Relaxed surfaces of VSbNi (F-43m)

Miller indices refer to the conventional cell with roughly a = 5.9 Å. A slab's termination, or an adsorbate's site, needn't be the most stable one. Unless it was free, the lattice is the bulk crystal's, which may come from another functional.

A (311) slab (5 Ni, 5 Sb and 5 V atoms, net moment 5.2 μB), relaxed in RPBE with the first 6 atoms held:
15
Lattice="4.2085 0 0 -2.1043 6.9791 0 0 0 23.084" pbc="T T F"
V 0 3.807 10.42
Ni 0 1.269 10.869
Sb 2.104 5.71 11.318
V 2.104 0.634 12.215
Ni 0 5.076 12.664
Sb 0 2.538 13.112
Ni 2.104 0.307 7.612
Sb 0 4.787 7.635
V 2.104 6.825 8.661
Ni 2.104 4.415 9.168
Sb 2.104 1.903 9.512
V 2.104 6.827 13.764
V 2.104 4.338 14.178
Ni 2.104 1.5 14.296
Sb 0 5.966 15.289

A (311) slab (5 Ni, 5 Sb and 5 V atoms, net moment 5.2 μB), relaxed in RPBE with the first 9 atoms held:
15
Lattice="4.2085 0 0 -2.1043 6.9791 0 0 0 23.084" pbc="T T F"
Ni 2.104 0.307 6.362
Sb 0 4.787 6.385
V 2.104 6.825 7.411
Ni 2.104 4.415 7.918
Sb 2.104 1.903 8.262
V 0 3.807 9.17
Ni 0 1.269 9.619
Sb 2.104 5.71 10.068
V 2.104 0.634 10.965
Ni 0 5.216 11.485
Sb 0 2.677 11.927
V 2.104 6.934 12.501
Ni 2.104 1.615 13.011
V 2.104 4.469 12.998
Sb 0 6.121 14.068

A (311) slab (5 Ni, 5 Sb and 5 V atoms, net moment 5.2 μB), relaxed in RPBE with the first 9 atoms held:
15
Lattice="4.2085 0 0 -2.1043 6.9791 0 0 0 23.084" pbc="T T F"
Sb 0 5.966 6.545
Ni 2.104 1.5 7.538
V 2.104 4.338 7.656
V 2.104 6.827 8.07
Sb 0 2.538 8.722
Ni 0 5.076 9.17
V 2.104 0.634 9.619
Sb 2.104 5.71 10.516
Ni 0 1.269 10.965
V 0 3.788 11.464
Sb 2.104 1.895 12.329
Ni 2.104 4.415 12.683
V 2.104 6.823 13.178
Ni 2.104 0.306 14.231
Sb 0 4.789 14.223

A (311) slab with C added as an adsorbate (1 C, 10 Ni, 10 Sb and 10 V atoms, net moment 12.6 μB), relaxed in RPBE with the first 18 atoms held:
31
Lattice="2.1043 6.9791 0 -8.4171 0 0 0 0 23.084" pbc="T T F"
Ni -6.313 0.307 6.362
Ni -2.104 0.307 6.362
Sb -4.209 4.787 6.385
Sb 0 4.787 6.385
V -6.313 6.825 7.411
V -2.104 6.825 7.411
Ni -6.313 4.415 7.918
Ni -2.104 4.415 7.918
Sb -6.313 1.903 8.262
Sb -2.104 1.903 8.262
V -4.209 3.807 9.17
V 0 3.807 9.17
Ni -4.209 1.269 9.619
Ni 0 1.269 9.619
Sb -6.313 5.71 10.068
Sb -2.104 5.71 10.068
V -6.313 0.634 10.965
V -2.104 0.634 10.965
Ni 0.005 5.098 11.323
Ni -4.215 5.168 11.513
Sb -4.204 2.623 11.873
Sb 0.01 2.564 11.873
V -6.39 4.495 12.733
V -2.011 4.401 12.751
V -5.69 6.978 12.929
V -2.692 6.957 12.878
Ni -2.116 1.662 12.983
Ni -6.29 2.052 13.138
Sb 0.002 6.183 13.788
C -6.273 0.341 14.028
Sb -4.195 5.104 14.42

A (311) slab with C added as an adsorbate (1 C, 10 Ni, 10 Sb and 10 V atoms, net moment 12.7 μB), relaxed in RPBE with the first 18 atoms held:
31
Lattice="2.1043 6.9791 0 -8.4171 0 0 0 0 23.084" pbc="T T F"
Ni -6.313 0.307 6.362
Ni -2.104 0.307 6.362
Sb -4.209 4.787 6.385
Sb 0 4.787 6.385
V -6.313 6.825 7.411
V -2.104 6.825 7.411
Ni -6.313 4.415 7.918
Ni -2.104 4.415 7.918
Sb -6.313 1.903 8.262
Sb -2.104 1.903 8.262
V -4.209 3.807 9.17
V 0 3.807 9.17
Ni -4.209 1.269 9.619
Ni 0 1.269 9.619
Sb -6.313 5.71 10.068
Sb -2.104 5.71 10.068
V -6.313 0.634 10.965
V -2.104 0.634 10.965
Ni -0.007 5.206 11.452
Ni -4.196 5.167 11.615
Sb -4.16 2.641 11.919
Sb -0.052 2.596 11.868
V -6.128 6.881 12.644
V -2.262 6.866 12.616
V -6.439 4.356 12.834
C -4.19 6.931 12.926
Ni -2.116 1.525 13.048
Ni -6.31 1.889 12.981
V -1.975 4.305 12.985
Sb 0.009 6.079 14.048
Sb -4.249 5.244 14.386

A (311) slab (10 Ni, 10 Sb and 10 V atoms, net moment 10.1 μB), relaxed in RPBE with the first 18 atoms held:
30
Lattice="2.1043 6.9791 0 -8.4171 0 0 0 0 23.084" pbc="T T F"
Ni -6.313 0.307 6.362
Ni -2.104 0.307 6.362
Sb -4.209 4.787 6.385
Sb 0 4.787 6.385
V -6.313 6.825 7.411
V -2.104 6.825 7.411
Ni -6.313 4.415 7.918
Ni -2.104 4.415 7.918
Sb -6.313 1.903 8.262
Sb -2.104 1.903 8.262
V -4.209 3.807 9.17
V 0 3.807 9.17
Ni -4.209 1.269 9.619
Ni 0 1.269 9.619
Sb -6.313 5.71 10.068
Sb -2.104 5.71 10.068
V -6.313 0.634 10.965
V -2.104 0.634 10.965
Ni -4.209 5.217 11.483
Ni 0 5.217 11.483
Sb -4.209 2.678 11.927
Sb -0.001 2.679 11.927
V -6.314 6.934 12.498
V -2.105 6.934 12.498
Ni -6.314 1.617 13.009
Ni -2.105 1.617 13.009
V -6.313 4.47 12.996
V -2.105 4.47 12.997
Sb -4.209 6.124 14.066
Sb -0.001 6.124 14.067

A (311) slab with O added as an adsorbate (10 Ni, 1 O, 10 Sb and 10 V atoms, net moment 8.6 μB), relaxed in RPBE with the first 18 atoms held:
31
Lattice="2.1043 6.9791 0 -8.4171 0 0 0 0 23.084" pbc="T T F"
Sb -4.209 5.966 6.545
Sb 0 5.966 6.545
Ni -6.313 1.5 7.538
Ni -2.104 1.5 7.538
V -6.313 4.338 7.656
V -2.104 4.338 7.656
V -6.313 6.827 8.07
V -2.104 6.827 8.07
Sb -4.209 2.538 8.722
Sb 0 2.538 8.722
Ni -4.209 5.076 9.17
Ni 0 5.076 9.17
V -6.313 0.634 9.619
V -2.104 0.634 9.619
Sb -6.313 5.71 10.516
Sb -2.104 5.71 10.516
Ni -4.209 1.269 10.965
Ni 0 1.269 10.965
V -4.226 3.81 11.452
V 0.017 3.8 11.471
Sb -6.29 1.937 12.307
Sb -2.135 1.914 12.312
Ni -2.099 4.426 12.671
Ni -6.307 4.506 12.774
V -2.184 6.826 13.132
V 1.822 6.903 13.313
Ni -6.289 0.375 14.249
Sb -4.135 4.852 14.186
Ni -2.43 0.383 14.314
Sb -0.064 4.825 14.25
O -8.195 0.523 14.793

A (311) slab with O added as an adsorbate (10 Ni, 1 O, 10 Sb and 10 V atoms, net moment 8.8 μB), relaxed in RPBE with the first 18 atoms held:
31
Lattice="2.1043 6.9791 0 -8.4171 0 0 0 0 23.084" pbc="T T F"
Ni -6.313 0.307 6.362
Ni -2.104 0.307 6.362
Sb -4.209 4.787 6.385
Sb 0 4.787 6.385
V -6.313 6.825 7.411
V -2.104 6.825 7.411
Ni -6.313 4.415 7.918
Ni -2.104 4.415 7.918
Sb -6.313 1.903 8.262
Sb -2.104 1.903 8.262
V -4.209 3.807 9.17
V 0 3.807 9.17
Ni -4.209 1.269 9.619
Ni 0 1.269 9.619
Sb -6.313 5.71 10.068
Sb -2.104 5.71 10.068
V -6.313 0.634 10.965
V -2.104 0.634 10.965
Ni -4.243 5.214 11.494
Ni 0.034 5.207 11.492
Sb -4.231 2.683 11.869
Sb 0.022 2.676 11.87
V -8.392 0.009 12.472
V -2.13 6.966 12.46
V -2.101 4.462 12.914
Ni -2.113 1.688 12.975
Ni -6.299 1.657 13.132
V -6.316 4.263 13.252
Sb -4.2 6.109 14.027
Sb -0.005 6.183 13.991
O -6.341 3.202 14.525
